Relaxed structures: amorphous Si36La14Te50 oxide

A learned potential made each cell by melting and quenching, and DFT then relaxed it at 0 K.

A cell of the glass, with its volume free (La4O64Si12Te17), relaxed in r2SCAN+rVV10:
97
Lattice="11.3129 0 0 0 11.3129 0 0 0 11.3129" pbc="T T T"
O 3.611 0.247 0.03
O 7.016 5.622 0.243
O 3.23 2.89 0.404
O 11.168 6.371 0.442
Si 4.642 3.674 0.455
O 4.294 5.256 0.465
O 10.131 1.419 0.645
Te 10.572 8.187 0.582
O 2.826 7.617 0.746
La 2.189 10.073 1.048
O 11.128 10.354 0.979
Si 7.034 10.864 1.475
Si 10.117 0.135 1.617
O 8.651 10.791 1.656
O 5.478 3.188 1.78
O 9.358 4.902 1.849
O 5.094 7.092 2.001
O 6.496 9.409 2.022
La 0.565 4.664 2.062
O 0.572 8.265 2.149
O 1.16 2.461 2.241
Si 3.479 7.301 2.179
O 6.544 0.817 2.349
O 7.689 7.026 2.645
Te 7.756 5.09 2.773
O 2.875 6.01 3.02
O 3.377 8.758 2.956
O 10.561 0.629 3.133
Te 5.105 1.854 3.12
O 1.962 11.246 3.104
Te 6.267 8.1 3.417
Te 0.942 1.372 3.696
O 10.772 6.649 3.716
Si 0.189 8.092 3.717
O 3.657 3.438 3.814
O 5.624 5.599 4.125
O 10.59 9.318 4.219
O 11.079 4.143 4.269
O 6.259 2.535 4.397
O 8.657 5.275 4.498
Te 3.908 5.115 4.572
O 1.519 8.004 4.626
Si 10.295 5.454 4.744
O 7.73 8.5 4.792
O 5.868 10.579 4.78
Te 2.971 9.224 4.964
O 8.765 10.87 5.244
O 4.111 7.898 5.522
Si 10.193 10.15 5.553
Te 7.17 9.954 5.899
O 0.049 11.307 5.962
O 10.585 6.006 6.236
Te 6.408 2.073 6.531
O 8.235 3.152 6.601
O 5.884 3.96 6.619
O 4.414 1.856 6.813
O 2.02 9.2 6.833
O 10.426 9.279 6.91
Te 7.474 5.032 6.982
O 6.19 6.572 6.993
La 10.527 2.503 7.176
O 0.871 4.116 7.207
O 2.157 0.572 7.31
Si 11.294 5.387 7.614
Te 0.838 10.4 7.588
O 9.002 0.62 7.676
Te 4.495 7.079 7.778
Si 3.586 1.068 7.971
O 5.337 8.733 8.091
O 10.01 4.711 8.377
O 6.63 2.048 8.547
O 0.699 6.602 8.462
O 4.474 11.142 8.525
O 7.03 10.584 8.743
O 7.237 4.667 8.862
Te 8.488 8.53 8.965
O 3.177 1.972 9.263
O 2.953 8.071 9.311
O 10.599 1.724 9.412
O 4.988 6.06 9.356
Te 8.534 0.505 9.451
Si 6.834 3.245 9.635
Te 5.486 9.992 9.747
O 9.435 10.025 9.73
O 9.55 7.38 9.997
Te 1.769 6.9 10.11
O 7.075 8.417 10.204
O 5.451 3.337 10.432
O 8.101 2.956 10.549
La 9.296 4.959 10.628
O 0.728 8.53 10.655
Si 2.881 1.578 10.809
Si 11.186 2.07 10.894
O 1.292 1.245 11.003
O 11.301 3.647 11.214
Te 5.525 6.66 11.155
O 6.605 11.042 11.238

A cell of the glass, with its volume free (La6O67Si12Te17), relaxed in r2SCAN+rVV10:
102
Lattice="11.6354 0 0 0 11.6354 0 0 0 11.6354" pbc="T T T"
O 1.508 2.123 0.191
La 2.945 5.943 0.193
Si 3.131 2.208 0.327
Te 1.257 9.117 0.35
Si 0.231 3.103 0.382
O 5.442 8.148 0.442
Si 4.417 9.47 0.379
O 0.777 4.622 0.491
O 3.755 3.656 0.581
O 1.703 10.945 0.935
O 9.342 9.013 0.987
Te 7.773 1.828 1.167
O 7.296 3.671 1.194
O 10.766 2.553 1.45
O 7.326 6.63 1.422
O 3.405 1.225 1.611
Si 5.839 7.18 1.748
O 4.714 6.03 1.821
O 2.198 7.934 1.791
O 6.145 1.385 1.892
O 4.297 9.993 1.876
O 11.063 7.071 1.959
Si 2.151 0.296 2.124
La 5.121 3.588 2.658
O 1.053 1.331 2.764
O 8.704 1.771 2.834
O 10.524 11.356 2.766
Te 8.511 5.605 2.868
Te 0.739 6.303 3.033
Te 10.681 1.531 3.107
O 5.853 8.17 3.072
La 10.022 8.994 3.126
Te 6.422 10.095 3.187
O 2.851 3.783 3.449
O 2.439 10.994 3.439
O 6.743 5.236 3.655
O 8.799 7.153 3.823
La 3.325 8.756 3.812
O 11.218 5.129 3.931
O 0.704 7.861 4.236
O 7.928 9.749 4.261
O 8.852 4.478 4.576
O 5.272 10.198 4.649
O 6.241 2.833 4.668
O 3.545 6.758 5.03
Te 1.537 0.045 5.103
O 2.93 1.364 5.089
Te 2.2 3.323 5.099
Te 7.175 4.196 5.496
O 2.322 10.179 5.877
O 3.678 4.038 6.03
O 1.414 5.246 6.003
La 10.627 4.699 6.167
O 7.318 0.38 6.319
O 8.513 2.865 6.3
Te 0.422 8.636 6.392
O 9.994 0.72 6.589
Te 5.213 1.06 6.646
Te 3.035 6.036 6.642
La 6.81 9.535 6.748
O 10.865 7.153 6.766
Si 8.482 1.349 6.869
O 1.04 0.867 6.99
O 1.872 7.741 7.135
O 5.335 7.598 7.433
O 9.073 5.617 7.511
O 8.579 8.344 7.491
Si 11.199 1.09 7.606
O 5.107 11.141 7.623
O 3.647 1.789 7.758
O 6.103 2.33 7.831
Si 9.526 7.123 7.824
O 11.062 2.727 7.91
O 11.376 9.59 7.953
O 8.429 1.442 8.512
O 11.212 0.335 9.029
Te 2.575 1.115 9.079
Si 7.049 2.05 9.129
O 1.699 2.842 9.148
O 0.109 5.004 9.114
Si 0.155 3.376 9.232
O 7.007 9.998 9.17
O 10.211 7.306 9.348
Te 5.302 7.519 9.295
Si 11.3 10.359 9.371
O 6.884 6.434 9.501
O 4.104 6.159 9.798
O 7.279 3.428 9.902
O 6.442 0.927 10.128
O 0.986 10.07 10.219
O 9.924 10.127 10.205
Si 6.432 10.953 10.325
O 3.696 1.61 10.539
O 11.05 2.954 10.593
Te 11.057 6.129 10.641
O 1.031 7.144 10.741
O 4.987 10.528 10.923
Te 7.085 5.034 10.971
O 8.876 5.302 11.029
Te 8.547 9.081 10.957
O 3.047 8.905 11.273
O 7.53 10.614 11.55

A cell of the glass, with its volume free (La4O66Si13Te17), relaxed in r2SCAN+rVV10:
100
Lattice="11.4034 0 0 0 11.4034 0 0 0 11.4034" pbc="T T T"
Si 1.154 8.275 0.088
O 11.389 9.444 0.102
La 10.026 6.026 0.153
O 10.306 0.32 0.542
Si 9.541 1.719 0.506
O 10.647 2.891 0.637
Te 4.537 9.756 0.689
O 7.504 4.264 0.813
O 4.67 3.943 0.892
O 7.862 7.509 0.876
O 1.859 2.996 1.06
Si 10.646 10.306 1.225
Te 3.687 2.44 1.288
La 5.759 6.433 1.398
O 8.318 1.829 1.565
O 0.161 5.016 1.646
O 1.663 8.149 1.616
Si 0.411 3.463 1.687
O 4.353 8.255 1.705
O 9.203 9.673 1.681
O 5.788 10.592 1.915
Si 8.661 8.171 2.107
O 10.008 7.256 2.287
Te 7.419 3.185 2.592
O 0.146 10.519 2.56
O 6.01 1.705 2.696
O 7.546 5.724 2.943
O 0.359 2.668 3.14
Si 5.745 0.186 3.235
Si 1.999 8.067 3.181
O 3.569 3.14 3.335
O 9.334 3.577 3.252
O 7.759 8.328 3.462
O 9.846 0.77 3.596
O 2.809 6.745 3.577
O 2.705 9.482 3.645
O 5.386 6.6 3.94
O 4.307 0.238 4.026
Te 11.014 6.296 3.955
O 0.523 8.013 4.002
Te 10.456 10.408 4.218
O 7.032 11.206 4.185
Te 10.245 2.412 4.43
Te 7.371 6.615 4.582
Te 2.797 2.215 4.732
O 9.448 6.619 4.938
O 5.337 9.311 4.925
O 8.196 2.167 5.16
O 6.973 4.587 5.211
O 1.923 3.819 5.279
Te 4.007 6.373 5.278
Te 3.614 9.892 5.274
O 0.353 11.021 5.372
Te 7.309 9.987 5.615
O 0.48 5.989 5.721
O 3.257 8.061 5.939
O 9.026 10.834 5.922
O 4.168 2.48 6.083
Te 7.324 3.236 6.406
Si 1.196 4.75 6.416
O 5.317 6.619 6.684
O 6.267 11.01 6.878
O 0.154 3.691 7.096
O 8.964 4 7.083
O 9.885 8.413 7.256
O 2.259 5.296 7.487
La 11.07 10.381 7.644
Si 3.987 2.4 7.73
O 2.485 1.829 8.015
Te 8.945 7.115 8.121
O 7.686 1.345 8.218
O 1.374 9.098 8.176
Si 6.333 0.389 8.298
O 5.118 1.429 8.31
O 10.348 1.395 8.26
O 4.176 3.839 8.443
Te 10.29 3.92 8.501
O 10.488 5.824 8.507
O 7.183 8.618 8.582
La 4.829 7.646 8.683
O 3.91 9.784 8.699
Si 2.909 4.842 8.931
Si 9.039 0.943 9.056
Si 2.392 9.79 9.199
O 9.107 10.72 9.236
O 1.677 11.248 9.522
O 1.812 3.887 9.669
O 3.475 6.11 9.669
O 6.465 10.981 9.681
Te 1.731 1.844 9.824
O 8.493 4.651 9.768
O 9.195 7.783 9.877
Te 7.703 9.463 10.187
O 8.844 1.795 10.441
Te 6.809 4.113 10.409
O 6.167 5.838 10.425
O 2.415 8.928 10.648
O 3.405 1.791 10.706
O 0.512 6.957 10.914
O 5.73 8.773 10.972

A cell of the glass, with its volume free (La4O64Si12Te17), relaxed in r2SCAN+rVV10:
97
Lattice="11.3971 0 0 0 11.3971 0 0 0 11.3971" pbc="T T T"
O 5.114 4.982 0.039
O 8.428 10.907 0.016
O 2.565 6.681 0.233
Te 9.442 6.389 0.464
Te 3.182 4.052 0.59
O 8.753 8.289 0.627
O 9.728 4.332 0.771
O 4.297 8.617 0.972
O 3.538 2.19 1.215
Si 2.86 7.87 1.233
O 1.628 9.013 1.264
Te 10.765 2.941 1.411
O 9.341 1.807 1.7
O 6.632 9.847 1.799
O 2.071 0.228 2.043
O 8.716 6.241 2.225
La 8.69 11.105 2.359
Si 2.947 1.508 2.558
O 11.03 10.47 2.725
O 2.928 7.4 2.826
Te 5.202 9.325 2.807
Te 1.403 10.028 2.869
O 2.014 2.759 3.119
O 5.616 7.391 3.071
O 10.945 3.602 3.254
O 6.989 1.023 3.524
O 4.139 1.077 3.566
Si 9.13 6.863 3.643
Te 5.855 2.456 3.74
Te 4.288 6.153 3.655
O 8.595 8.384 3.823
O 10.751 6.803 3.878
O 7.586 3.438 4.431
O 1.409 5.146 4.482
O 6.243 9.542 4.451
Te 0.94 3.24 4.614
O 5.787 5.265 4.675
O 8.426 5.956 4.804
O 1.514 0.623 4.901
Si 7.775 9.344 4.905
O 8.63 10.709 4.912
Si 0.49 6.4 4.997
O 10.294 1.361 5.077
Si 7.271 4.868 5.149
O 1.387 7.73 5.26
O 3.359 9.509 5.263
O 3.85 6.851 5.366
O 5.594 2.152 5.575
O 2.954 3.064 5.563
Te 11.314 11.317 5.605
Si 2.874 8.118 5.833
La 3.947 0.226 6.026
La 8.037 1.466 6.024
O 11.161 6.06 6.425
O 7.79 8.632 6.366
O 6.353 11.133 6.629
Te 9.731 7.521 6.678
O 7.247 4.641 6.756
Te 3.792 3.835 7.056
O 9.51 3.316 7.25
O 0.093 0.643 7.398
O 2.868 8.027 7.489
O 10.802 8.819 7.599
O 5.388 8.784 7.696
O 2.466 10.95 7.667
O 2.274 4.554 7.803
O 3.782 2.094 7.992
Te 6.944 9.944 7.953
O 8.877 6.726 8.086
O 8.512 0.523 8.277
Te 10.993 3.163 8.391
Si 1.217 0.061 8.499
Te 8.014 4.726 8.499
Si 4.099 8.287 8.544
O 7.216 2.879 8.803
O 6.285 5.529 8.918
O 5.924 11.245 9.149
O 10.914 4.813 9.201
O 4.189 6.849 9.314
Si 10.91 9.051 9.25
O 1.633 1.393 9.397
O 0.402 10.407 9.425
Si 3.215 1.835 9.547
La 1.546 6.031 9.623
O 9.357 9.244 9.667
O 3.851 9.413 9.714
Te 8.163 1.503 9.809
O 9.943 2.297 9.846
O 0.186 7.786 9.923
O 3.527 3.288 10.225
O 6.77 9.098 10.331
O 3.885 0.643 10.371
Te 5.819 6.44 10.548
Te 5.069 10.519 10.692
O 7.927 5.835 10.935
Si 8.296 9.38 10.905
O 1.423 4.186 11.379

A cell of the glass, with its volume free (La6O67Si12Te17), relaxed in r2SCAN+rVV10:
102
Lattice="11.5971 0 0 0 11.5971 0 0 0 11.5971" pbc="T T T"
O 7.256 3.364 0.244
O 1.62 7.807 0.55
O 3.849 11.495 0.465
O 8.553 9.613 0.694
O 1.003 10.573 0.823
O 2.736 3.227 1.089
O 6.881 7.617 1.241
Te 5.614 11.591 1.188
O 4.472 6.352 1.329
Te 7.389 4.852 1.523
O 1.419 5.509 1.64
Te 2.187 0.272 1.703
Si 1.558 7.129 2.002
O 9.356 7.283 2.237
O 5.674 10.056 2.216
Si 2.127 4.17 2.269
Te 7.901 8.596 2.39
O 5.916 4.332 2.503
O 8.587 3.812 2.555
O 5.212 1.1 2.656
O 0.188 7.505 2.688
O 2.744 10.482 2.798
Si 4.029 6.26 2.865
O 2.8 7.337 2.987
O 0.473 0.443 3.064
O 1.094 3.314 3.165
O 3.363 4.771 3.178
O 10.588 5.231 3.376
Si 10.461 6.856 3.39
O 9.861 10.405 3.504
Te 0.08 10.252 3.813
O 2.841 1.378 3.854
Si 9.522 4.074 3.91
Te 8.583 0.787 4.025
O 4.968 6.682 4.079
O 10.064 2.572 4.185
O 7.535 7.271 4.175
La 5.193 3.008 4.296
La 4.442 10.852 4.333
Te 1.208 1.988 4.558
O 7.329 2.093 4.639
O 7.188 10.938 4.57
O 10.38 7.496 4.839
Si 6.139 7.354 4.952
O 8.757 4.706 5.187
O 5.879 8.926 5.363
O 2.441 3.198 5.595
O 0.241 10.876 5.552
O 9.264 0.567 5.736
O 4.909 1.205 5.79
Si 7.065 10.034 5.94
O 6.334 6.507 6.328
O 3.325 10.475 6.318
O 6.169 3.915 6.4
La 8.922 6.79 6.452
O 8.365 9.272 6.49
La 8.358 2.707 6.754
O 10.642 3.666 6.836
O 3.766 4.983 6.818
Si 2.894 3.613 7.083
O 6.323 10.888 7.101
La 10.344 10.565 7.321
Te 4.825 0.806 7.592
Te 5.509 5.269 7.609
O 10.619 8.08 7.712
O 1.35 9.2 7.689
Si 2.679 10.126 7.725
O 3.817 2.544 7.881
Te 0.692 7.271 7.863
O 1.656 3.972 8.084
O 4.539 7.053 8.13
O 8.846 0.628 8.199
O 0.175 1.486 8.2
O 6.396 1.643 8.367
Te 11.375 3.604 8.503
O 2.264 11.519 8.498
O 11.199 5.674 8.694
O 7.781 6.532 8.656
O 3.81 9.512 8.755
O 8.546 3.405 9.135
Si 4.647 8.219 9.21
Te 7.454 0.072 9.273
Si 1.039 0.652 9.294
O 6.218 8.647 9.581
O 1.042 7.54 9.707
O 9.021 10.106 9.731
O 0.134 10.936 9.782
Te 7.468 7.355 10.277
O 1.527 1.55 10.549
Te 2.665 3.351 10.748
O 4.059 7.748 10.674
O 8.069 1.035 10.792
O 1.048 4.242 10.815
O 3.626 5.127 10.756
O 6.082 6.079 10.785
Te 8.937 3.049 10.902
Te 1.32 9.347 10.9
La 11.302 6.091 11.148
O 11.03 8.908 11.235
O 9.353 4.958 11.297
Si 4.524 6.328 11.314
Te 9.892 10.528 11.344

A cell of the glass, with its volume free (La4O64Si12Te17), relaxed in r2SCAN+rVV10:
97
Lattice="11.4916 0 0 0 11.4916 0 0 0 11.4916" pbc="T T T"
O 6.812 4.286 0.173
O 5.326 6.547 0.204
O 11.408 5.641 0.337
Si 1.101 9.328 0.305
Te 6.373 8.116 0.596
O 9.091 1.51 0.708
Si 10.657 4.287 0.767
O 2.455 5.156 0.831
O 0.336 0.92 0.861
O 7.832 6.847 0.88
O 11.104 9.323 1.005
O 5.205 0.185 1.18
Te 9.744 7.914 1.204
O 9.204 4.629 1.395
O 1.961 10 1.516
Te 10.193 0.232 1.726
O 8.392 9.165 1.678
O 0.069 3.442 1.837
Te 1.599 6.432 1.831
O 3.341 7.291 2.019
Te 7.466 4.821 2.092
O 5.981 7.684 2.623
Si 5.609 0.281 2.732
O 2.68 2.879 2.714
O 7.544 3.044 2.818
O 7.223 0.456 2.932
Si 1.171 3.54 3.036
Si 1.57 10.612 2.973
Si 4.497 7.214 3.131
O 9.659 1.408 3.202
O 0.141 11.396 3.151
O 1.385 5.147 3.346
O 4.944 1.627 3.366
O 5.324 10.304 3.407
O 2.778 0.057 3.473
Si 8.061 1.72 3.551
O 4.668 5.671 3.61
O 8.513 5.677 3.7
O 1.422 9.275 3.957
O 10.113 8.755 4.064
La 7.737 8.805 4.177
Te 3.296 1.943 4.258
O 0.791 2.616 4.306
O 3.963 8.174 4.309
Si 5.018 4.929 5.011
O 4.079 3.625 5.132
O 6.585 4.582 5.137
Te 4.427 9.893 5.11
O 8.146 1.714 5.168
Si 7.942 5.515 5.223
Te 0.051 8.863 5.233
La 10.814 1.261 5.489
O 5.648 0.192 5.63
O 7.536 6.997 5.719
O 8.304 10.539 5.712
O 5.918 9.011 5.755
O 11.398 10.536 5.97
O 8.937 4.715 6.223
O 4.691 6.042 6.189
O 11.318 3.721 6.415
Te 7.249 0.302 6.589
Te 2.717 6.279 6.622
O 3.318 8.158 6.798
O 0.83 1.403 7.424
Te 1.636 3.074 7.437
Te 10.186 4.505 7.697
La 6.21 7.703 7.709
O 3.844 10.294 7.902
O 3.203 5.109 7.995
O 1.512 7.067 8.061
O 6.468 10.374 8.092
O 5.116 1.115 8.229
O 8.538 7.313 8.183
O 9.419 2.91 8.3
Te 2.633 8.799 8.531
Si 5.082 11.036 8.643
O 0.693 4.011 8.808
O 2.911 2.566 9.044
Te 4.77 2.892 9.1
O 3.959 7.786 9.331
O 6.561 5.711 9.434
O 10.464 0.743 9.948
Te 8.471 6.689 9.914
La 2.147 5.672 10.104
O 7.134 8.094 10.235
Te 9.185 2.047 10.323
O 4.839 10.893 10.253
O 4.41 4.49 10.38
O 1.037 10.406 10.526
Te 1.05 0.819 10.589
O 5.069 1.988 10.757
Si 5.798 5.236 10.812
O 9.708 8.024 10.796
O 10.411 3.421 10.872
Si 4.432 0.58 11.313
O 1.609 7.911 11.26
O 2.836 0.716 11.477
